Relaxed crystal structures

TlCa2Cl5 (Cmcm), relaxed in r2SCAN+rVV10:
{"group": "Cmcm", "cell": {"a": 5.442, "b": 12.472, "c": 13.454}, "sites": [["Tl", "4c", 0, 0.0327, 0.25], ["Ca", "8f", 0, 0.3524, 0.0602], ["Cl", "4c", 0, 0.2786, 0.25], ["Cl", "8f", 0, 0.1577, 0.5381], ["Cl", "8f", 0, 0.4439, 0.6226]]}

CaGe2Cl6 (P21/c), relaxed in r2SCAN+rVV10:
{"group": "P2_1/c", "cell": {"a": 7.103, "b": 5.681, "c": 13.95, "beta": 119.46}, "sites": [["Ca", "2a", 0, 0, 0], ["Ge", "4e", 0.3264, 0.0132, 0.8299], ["Cl", "4e", 0.0907, 0.2627, 0.8623], ["Cl", "4e", 0.2878, 0.2515, 0.1786], ["Cl", "4e", 0.3665, 0.7396, 0.5414]]}

Cs4Ca3Cl10 (I4/mmm), relaxed in r2SCAN+rVV10:
{"group": "I4/mmm", "cell": {"a": 5.356, "c": 38.466}, "sites": [["Cs", "4e", 0, 0, 0.2987], ["Cs", "4e", 0, 0, 0.4314], ["Ca", "2a", 0, 0, 0], ["Ca", "4e", 0, 0, 0.1404], ["Cl", "4c", 0, 0.5, 0], ["Cl", "4e", 0, 0, 0.0699], ["Cl", "4e", 0, 0, 0.2102], ["Cl", "8g", 0, 0.5, 0.1378]]}
